Relaxed surfaces of Ca2ReC2 (Pnma)

Miller indices refer to the conventional cell with roughly a = 6.7 Å, b = 5.2 Å, c = 10.3 Å. A slab's termination, or an adsorbate's site, needn't be the most stable one. Unless it was free, the lattice is the bulk crystal's, which may come from another functional.

A (011) slab (24 C, 24 Ca and 12 Re atoms), relaxed in r2SCAN:
60
Lattice="6.7428 0 0 0 11.593 0 0 0 28.4811" pbc="T T F"
Ca 6.05 0.849 7.652
Ca 4.064 6.646 7.652
C 4.779 2.667 8.493
C 5.335 8.464 8.493
Ca 2.272 3.148 8.803
Ca 1.099 8.945 8.803
Re 5.26 4.294 9.146
Re 4.854 10.091 9.146
C 0.363 4.948 9.512
C 3.009 10.744 9.512
C 3.675 5.297 9.645
C 6.439 11.094 9.645
Re 1.513 0.261 9.95
Re 1.858 6.057 9.95
Ca 4.521 1.26 10.634
Ca 5.593 7.057 10.634
C 1.912 1.805 10.874
C 1.459 7.601 10.874
Ca 0.309 3.601 11.725
Ca 3.062 9.398 11.725
Ca 3.694 4.46 12.11
Ca 6.42 10.256 12.11
C 4.783 0.404 13.009
C 5.331 6.201 13.009
Ca 2.153 0.975 13.297
Ca 1.218 6.771 13.297
Re 5.164 2.011 13.81
Re 4.95 7.807 13.81
C 0.228 2.748 14.178
C 3.144 8.544 14.178
C 3.599 3.049 14.303
C 6.515 8.845 14.303
Re 1.792 3.786 14.671
Re 1.579 9.582 14.671
Ca 5.525 4.822 15.184
Ca 4.589 10.618 15.184
C 1.412 5.392 15.472
C 1.959 11.189 15.472
Ca 0.323 1.337 16.371
Ca 3.049 7.133 16.371
Ca 3.681 2.195 16.757
Ca 6.433 7.992 16.757
C 5.284 3.992 17.607
C 4.831 9.788 17.607
Ca 1.15 4.536 17.847
Ca 2.222 10.333 17.847
Re 4.884 5.536 18.531
Re 5.23 11.332 18.531
C 0.303 0.499 18.836
C 3.068 6.295 18.836
C 3.734 0.849 18.969
C 6.38 6.645 18.969
Re 1.889 1.502 19.336
Re 1.483 7.299 19.336
Ca 5.644 2.648 19.678
Ca 4.471 8.445 19.678
C 1.408 3.129 19.988
C 1.964 8.926 19.988
Ca 2.678 4.947 20.829
Ca 0.693 10.744 20.829

A (010) slab (16 C, 16 Ca and 8 Re atoms), relaxed in r2SCAN:
40
Lattice="6.7428 0 0 0 10.3831 0 0 0 22.7546" pbc="T T F"
C 1.363 5.376 7.439
C 4.734 10.199 7.439
C 0.292 2.43 7.546
C 3.663 2.762 7.546
Ca 2.221 0.56 7.623
Re 5.197 1.592 7.591
Re 1.826 3.6 7.591
Ca 5.593 4.631 7.623
Ca 2.955 7.25 7.586
Ca 6.326 8.324 7.586
Re 4.934 6.793 9.943
Re 1.562 8.782 9.943
C 3.121 7.624 10.016
C 6.492 7.951 10.016
C 1.955 0.187 10.114
Ca 0.298 2.168 10.14
Ca 3.669 3.023 10.14
C 5.326 5.005 10.114
Ca 1.199 5.635 10.084
Ca 4.571 9.94 10.084
C 1.416 5.379 12.641
Ca 3.073 7.36 12.615
Ca 6.445 8.215 12.615
C 4.788 10.196 12.641
Ca 2.172 0.443 12.67
C 0.251 2.432 12.739
C 3.622 2.759 12.739
Ca 5.543 4.748 12.67
Re 5.181 1.601 12.811
Re 1.809 3.59 12.811
Ca 1.15 5.752 15.131
Ca 4.522 9.823 15.131
Ca 0.416 2.059 15.168
Ca 3.788 3.133 15.168
Re 4.917 6.783 15.163
C 3.079 7.621 15.208
C 6.451 7.953 15.208
Re 1.546 8.791 15.163
C 2.009 0.185 15.316
C 5.38 5.007 15.316

A (101) slab (16 C, 16 Ca and 8 Re atoms), relaxed in r2SCAN:
40
Lattice="5.1564 0 0 0 12.3804 0 0 0 25.4404" pbc="T T F"
Re 1.289 10.983 7.608
C 1.289 0.343 8.345
Ca 3.867 0.256 8.353
Ca 1.289 6.47 8.406
C 3.867 6.666 8.749
C 1.289 3.816 8.751
Ca 3.867 4.082 8.783
C 1.289 9.785 8.924
Ca 3.867 9.341 9.024
Re 1.289 2.068 9.364
Re 3.867 6.628 10.597
Ca 1.289 11.637 10.725
C 3.867 11.531 10.853
C 1.289 1.919 11.279
C 3.867 4.922 11.346
Ca 3.867 1.731 11.351
Ca 1.289 4.654 11.355
C 3.867 8.418 11.503
Ca 1.289 8.254 11.603
Re 3.867 10.228 12.164
Re 1.289 2.152 13.276
Ca 3.867 4.126 13.837
C 1.289 3.963 13.937
C 1.289 7.458 14.094
Ca 3.867 7.726 14.085
Ca 1.289 10.65 14.09
C 3.867 10.462 14.162
C 1.289 0.85 14.588
Ca 3.867 0.744 14.716
Re 1.289 5.752 14.844
Re 3.867 10.312 16.077
Ca 1.289 3.039 16.416
C 3.867 2.595 16.516
C 1.289 5.714 16.692
Ca 1.289 8.299 16.657
C 3.867 8.565 16.69
Ca 3.867 5.91 17.035
C 3.867 12.037 17.095
Ca 1.289 12.124 17.088
Re 3.867 1.397 17.832

A (112) slab (32 C, 32 Ca and 16 Re atoms), relaxed in r2SCAN:
80
Lattice="8.4884 0 0 -2.2238 13.2256 0 0 0 27.8604" pbc="T T F"
C 8.221 1.511 8.194
Re 6.879 2.79 8.233
Ca 0.282 5.284 8.157
Ca 3.616 2.067 8.28
Re 1.058 0.147 8.453
C -1.18 7.392 8.64
C 2.411 4.051 8.816
Ca 2.88 7.866 8.87
C -1.994 11.86 8.897
Ca 6.081 9.551 9.008
Ca 0.835 11.054 9.272
C 7.184 3.89 9.602
Ca 5.683 5.906 9.722
Ca 4.416 13.177 9.703
C 2.353 0.412 9.843
Re 0.037 7.952 9.893
Re 2.669 5.107 10.268
C 1.406 6.565 10.25
Ca 0.765 2.495 10.38
C 4.286 8.912 10.551
C -0.372 9.593 10.736
Re 3.727 0.204 11.224
C 2.674 11.866 11.205
Ca 5.664 2.741 11.328
Ca -1.582 12.128 11.456
C 4.175 5.002 11.593
Re 4.024 10.457 11.551
Ca -0.131 5.436 11.965
C 7.797 1.218 12.099
Ca 2.969 7.381 12.319
Ca 6.426 8.426 12.353
C 3.969 1.322 12.653
Ca 1.046 10.406 12.705
Re 5.371 5.32 13.05
C 5.262 10.762 13.015
Ca 2.607 3.523 13.097
Re 8.055 2.463 13.436
C 6.794 3.947 13.404
Ca 3.857 13.009 13.447
C 1.224 6.321 13.933
C 5.041 6.905 13.927
Ca 2.407 0.217 14.413
Re -1.79 10.762 14.425
C -0.529 9.279 14.456
C 1.003 2.463 14.845
Re 0.894 7.906 14.811
Ca 3.657 9.702 14.764
Ca 5.219 2.82 15.156
C 2.296 11.904 15.208
Ca -0.162 4.799 15.507
Ca 3.296 5.844 15.541
C -1.532 12.007 15.762
Ca 6.395 7.79 15.896
Re 2.24 2.769 16.309
C 2.09 8.223 16.267
Ca 7.847 1.097 16.404
Ca 0.601 10.485 16.533
Re 2.538 13.021 16.637
C 3.59 1.36 16.656
C 6.636 3.633 17.125
C 1.978 4.314 17.31
Ca 5.5 10.731 17.48
C 4.859 6.661 17.61
Re 3.595 8.119 17.592
Re 6.227 5.273 17.968
C 3.912 12.814 18.018
Ca 0.581 7.32 18.139
Ca 1.849 0.049 18.157
C -0.919 9.336 18.258
Ca 5.43 2.172 18.588
Ca 0.183 3.674 18.853
C -0.23 1.366 18.963
Ca 3.385 5.359 18.99
C 3.854 9.175 19.044
C 7.445 5.834 19.221
Re 5.207 13.079 19.407
Re -0.614 10.435 19.627
Ca 2.649 11.159 19.581
Ca 5.983 7.942 19.704
C -1.956 11.714 19.667
